Relaxed structures: P213 CoSi(100) on P63mc CdS(11-20)

5 cells of CoSi(100) on 2 of CdS(11-20), with [012] along [1-101]; the film is strained by +3.9% and −2.3% in the plane and −0.3% along its normal. The learned potential PET-MAD placed the film on the substrate, for up to three pairs of terminations. DFT then relaxed up to 6 Å on each side of the interface, with the rest of the substrate held and the rest of the film rigid, and the same atoms of each slab alone.

The strained slab of P213 CoSi(100) alone (60 Co and 60 Si atoms), relaxed in r2SCAN+rVV10:
120
Lattice="6.7608 7.1867 0 -6.7608 7.1867 0 0 0 25.6" pbc="T T F"
Co -0.562 2.465 7.031
Co 3.494 3.902 7.031
Si -1.968 4.394 6.992
Si 2.088 5.832 6.992
Co -1.914 6.777 7.032
Si 6.144 7.269 6.992
Co 2.142 8.214 7.031
Si -3.321 8.706 6.992
Si 0.736 10.144 6.992
Co 0.79 12.526 7.031
Si 1.486 3.093 7.689
Si -3.923 5.968 7.689
Si 0.134 7.405 7.689
Si 4.19 8.842 7.689
Si -1.218 11.717 7.689
Co 0.045 5.034 7.819
Co 4.101 6.472 7.819
Co -5.364 7.909 7.819
Co -1.307 9.346 7.819
Co 2.749 10.784 7.819
Si -0.281 1.586 9.116
Co -1.753 3.431 9.097
Co 2.303 4.868 9.097
Si -1.633 5.898 9.116
Si 2.424 7.335 9.116
Co -3.105 7.743 9.097
Co 0.951 9.18 9.097
Si -2.985 10.21 9.116
Si 1.072 11.647 9.116
Co -0.401 13.492 9.097
Si 0.316 4.172 9.941
Si 4.372 5.609 9.941
Si -5.093 7.046 9.941
Si -1.036 8.484 9.941
Si 3.02 9.921 9.941
Co 1.821 2.241 9.977
Co -3.588 5.116 9.977
Co 0.468 6.553 9.977
Co 4.525 7.99 9.977
Co -0.884 10.865 9.977
Co -0.485 2.432 11.25
Co 3.571 3.87 11.25
Co -1.837 6.744 11.25
Co 2.219 8.181 11.25
Co 0.867 12.493 11.25
Si -1.953 4.256 11.306
Si 2.103 5.694 11.306
Si 6.16 7.131 11.306
Si -3.305 8.568 11.306
Si 0.751 10.006 11.306
Si 1.517 3.089 12.125
Si -3.892 5.964 12.125
Si 0.165 7.401 12.125
Si 4.221 8.839 12.125
Si -1.187 11.713 12.125
Co 0.007 5.02 12.161
Co 4.064 6.458 12.161
Co -5.401 7.895 12.161
Co -1.345 9.332 12.161
Co 2.712 10.77 12.161
Co -1.736 3.385 13.425
Co 2.321 4.823 13.425
Co -3.088 7.697 13.425
Co 0.968 9.135 13.425
Co -0.384 13.447 13.425
Si -0.263 1.58 13.476
Si -1.615 5.892 13.476
Si 2.441 7.33 13.476
Si -2.968 10.204 13.476
Si 1.089 11.642 13.476
Co 1.832 2.25 14.33
Si 0.324 4.183 14.296
Co -3.577 5.125 14.33
Si 4.38 5.621 14.296
Co 0.48 6.562 14.33
Si -5.085 7.058 14.296
Co 4.536 8 14.33
Si -1.028 8.495 14.296
Si 3.028 9.933 14.296
Co -0.872 10.874 14.33
Co -0.469 2.45 15.571
Co 3.588 3.887 15.571
Si -1.953 4.264 15.649
Si 2.104 5.701 15.649
Co -1.821 6.762 15.571
Si 6.16 7.138 15.649
Co 2.236 8.199 15.571
Si -3.305 8.576 15.649
Si 0.752 10.013 15.649
Co 0.883 12.511 15.571
Si 1.524 3.087 16.477
Co 0.012 5.009 16.455
Si -3.884 5.962 16.477
Co 4.068 6.447 16.455
Si 0.172 7.399 16.477
Co -5.397 7.884 16.455
Si 4.229 8.836 16.477
Co -1.34 9.321 16.455
Co 2.716 10.758 16.455
Si -1.18 11.711 16.477
Co -1.697 3.397 17.723
Co 2.359 4.834 17.723
Co -3.049 7.709 17.723
Co 1.007 9.146 17.723
Co -0.345 13.458 17.723
Si -0.25 1.56 17.927
Si -1.602 5.872 17.927
Si 2.454 7.31 17.927
Si -2.954 10.184 17.927
Si 1.102 11.621 17.927
Co 1.794 2.241 18.54
Co -3.615 5.115 18.54
Co 0.442 6.553 18.54
Co 4.498 7.99 18.54
Co -0.91 10.865 18.54
Si 0.369 4.136 18.604
Si 4.425 5.574 18.604
Si -5.04 7.011 18.604
Si -0.984 8.448 18.604
Si 3.073 9.886 18.604
